Relaxed structures: Cmmm Ta5B6(010) on Immm Nb3B4(001)

1 cell of Ta5B6(010) on 1 of Nb3B4(001), with [100] along [100]; the film is strained by +0.5% and +0.0% in the plane and +0.0% along its normal. The learned potential PET-MAD placed the film on the substrate, for up to three pairs of terminations. DFT then relaxed up to 6 Å on each side of the interface, with the rest of the substrate held and the rest of the film rigid, and the same atoms of each slab alone.

The interface (20 B, 6 Nb and 10 Ta atoms), relaxed in r2SCAN+rVV10:
36
Lattice="3.1411 0 0 0 3.2982 0 0 0 50.4" pbc="T T F"
Nb 3.139 1.648 7.553
B 1.569 3.294 8.258
B 3.139 3.296 9.199
Nb 1.568 1.648 10.101
B 3.138 3.297 11.002
B 1.569 0 11.955
Nb 0 1.649 12.687
Nb 1.571 0 14.515
B 0 1.649 15.267
B 1.571 1.649 16.226
Nb 0.001 0 17.13
B 1.571 1.65 18.073
B 0.001 1.65 18.918
Nb 1.572 0.001 19.823
B 0.002 0.001 21.577
Ta 1.572 1.651 22.441
B 0.002 0.002 23.309
B 1.572 0.002 24.296
Ta 0.002 1.651 25.043
Ta 1.573 0.002 26.844
B 0.002 1.651 27.573
B 1.573 1.651 28.632
Ta 0.002 0.002 29.362
Ta 1.573 1.651 31.168
B 0.002 0.002 31.886
B 1.573 0.002 32.859
Ta 0.002 1.651 33.755
B 1.573 0.002 34.651
B 0.002 0.002 35.624
Ta 1.573 1.651 36.341
Ta 0.002 3.298 38.143
B 1.572 1.649 38.86
B 0.002 1.648 39.94
Ta 1.574 3.297 40.617
Ta 0.005 1.648 42.52
B 1.576 3.297 42.894

The strained slab of Cmmm Ta5B6(010) alone (12 B and 10 Ta atoms), relaxed in r2SCAN+rVV10:
22
Lattice="3.1411 0 0 0 3.2982 0 0 0 34.56" pbc="T T F"
B 0.007 0.007 6.655
Ta 1.577 1.656 7.394
B 0.006 0.007 8.363
B 1.577 0.007 9.323
Ta 0.006 1.656 10.05
Ta 1.577 0.007 11.852
B 0.006 1.656 12.581
B 1.577 1.656 13.641
Ta 0.006 0.007 14.37
Ta 1.577 1.656 16.176
B 0.006 0.007 16.894
B 1.577 0.007 17.867
Ta 0.006 1.656 18.763
B 1.577 0.007 19.659
B 0.006 0.007 20.632
Ta 1.577 1.656 21.35
Ta 0.006 0.005 23.151
B 1.577 1.654 23.868
B 0.006 1.653 24.949
Ta 1.578 0.004 25.625
Ta 0.01 1.653 27.529
B 1.58 0.004 27.903

The interface (20 B, 6 Nb and 10 Ta atoms), relaxed in r2SCAN+rVV10:
36
Lattice="3.1411 0 0 0 3.2982 0 0 0 50.4" pbc="T T F"
Nb 3.139 1.648 7.669
B 1.569 3.294 8.374
B 3.139 3.296 9.314
Nb 1.568 1.648 10.216
B 3.138 3.297 11.117
B 1.569 0 12.07
Nb 0 1.649 12.802
Nb 1.571 0 14.63
B 0 1.649 15.379
B 1.571 1.649 16.331
Nb 0.001 0 17.232
B 1.571 1.649 18.148
B 0.001 1.649 19.122
Nb 1.572 0 19.827
Ta 0.003 1.649 22.038
B 1.573 3.298 21.987
Ta 1.574 3.298 24.159
B 0.004 1.649 24.817
B 1.574 1.649 25.819
Ta 0.004 3.298 26.733
B 1.574 1.648 27.619
B 0.004 1.648 28.593
Ta 1.575 3.298 29.31
Ta 0.004 1.648 31.116
B 1.574 3.298 31.846
B 0.004 3.298 32.905
Ta 1.575 1.649 33.634
Ta 0.004 3.298 35.44
B 1.575 1.648 36.158
B 0.004 1.648 37.131
Ta 1.574 3.298 38.027
B 0.004 1.648 38.905
B 1.576 1.648 39.915
Ta 0.006 3.297 40.57
Ta 1.579 1.647 42.469
B 0.009 3.296 42.845

The strained slab of Cmmm Ta5B6(010) alone (12 B and 10 Ta atoms), relaxed in r2SCAN+rVV10:
22
Lattice="3.1411 0 0 0 3.2982 0 0 0 34.56" pbc="T T F"
B 1.578 0 6.722
Ta 0.007 1.649 7.133
Ta 1.578 0 9.057
B 0.007 1.649 9.712
B 1.578 1.649 10.724
Ta 0.007 0 11.63
B 1.578 1.649 12.519
B 0.007 1.649 13.492
Ta 1.578 0 14.21
Ta 0.007 1.649 16.016
B 1.578 0 16.745
B 0.007 0 17.804
Ta 1.578 1.649 18.534
Ta 0.007 0 20.34
B 1.578 1.649 21.058
B 0.007 1.649 22.031
Ta 1.578 0 22.926
B 0.007 1.648 23.804
B 1.579 1.648 24.814
Ta 0.01 3.297 25.469
Ta 1.583 1.648 27.368
B 0.012 3.297 27.745

The interface (20 B, 6 Nb and 10 Ta atoms), relaxed in r2SCAN+rVV10:
36
Lattice="3.1411 0 0 0 3.2982 0 0 0 50.4" pbc="T T F"
Nb 3.139 1.648 7.503
B 1.569 3.294 8.209
B 3.139 3.296 9.149
Nb 1.568 1.648 10.051
B 3.138 3.297 10.952
B 1.569 0 11.905
Nb 0 1.649 12.637
Nb 1.571 0 14.465
B 0 1.649 15.213
B 1.571 1.649 16.166
Nb 0 0 17.067
B 1.571 1.65 17.98
B 0 1.65 18.95
Nb 1.571 0.001 19.662
B 1.571 0.001 21.818
Ta 0 1.651 21.895
Ta 1.57 0.002 23.993
B 0 1.651 24.633
B 1.57 1.651 25.755
Ta 0 0.002 26.468
Ta 1.57 1.652 28.279
B 0 0.002 28.997
B 1.57 0.002 29.97
Ta 0 1.651 30.866
B 1.57 0.002 31.762
B 0 0.002 32.735
Ta 1.57 1.652 33.453
Ta 0 0.002 35.259
B 1.57 1.652 35.988
B 0 1.652 37.047
Ta 1.57 0.002 37.777
Ta 3.14 1.65 39.587
B 1.568 0.001 40.308
B 3.139 3.297 41.263
Ta 1.569 1.648 42.237
B 0.002 0.002 42.976

The strained slab of Cmmm Ta5B6(010) alone (12 B and 10 Ta atoms), relaxed in r2SCAN+rVV10:
22
Lattice="3.1411 0 0 0 3.2982 0 0 0 34.56" pbc="T T F"
B 1.571 0.009 6.577
Ta 0 1.658 7.004
Ta 1.57 0.009 8.92
B 0 1.658 9.567
B 1.57 1.658 10.68
Ta 3.141 0.009 11.399
Ta 1.57 1.658 13.209
B 3.14 0.009 13.927
B 1.57 0.009 14.9
Ta 3.14 1.658 15.796
B 1.57 0.009 16.692
B 3.14 0.009 17.665
Ta 1.57 1.658 18.383
Ta 3.14 0.009 20.189
B 1.57 1.658 20.918
B 3.14 1.658 21.977
Ta 1.57 0.009 22.707
Ta 3.14 1.657 24.517
B 1.567 0.007 25.238
B 3.138 0.006 26.193
Ta 1.569 1.654 27.168
B 0.001 0.008 27.906
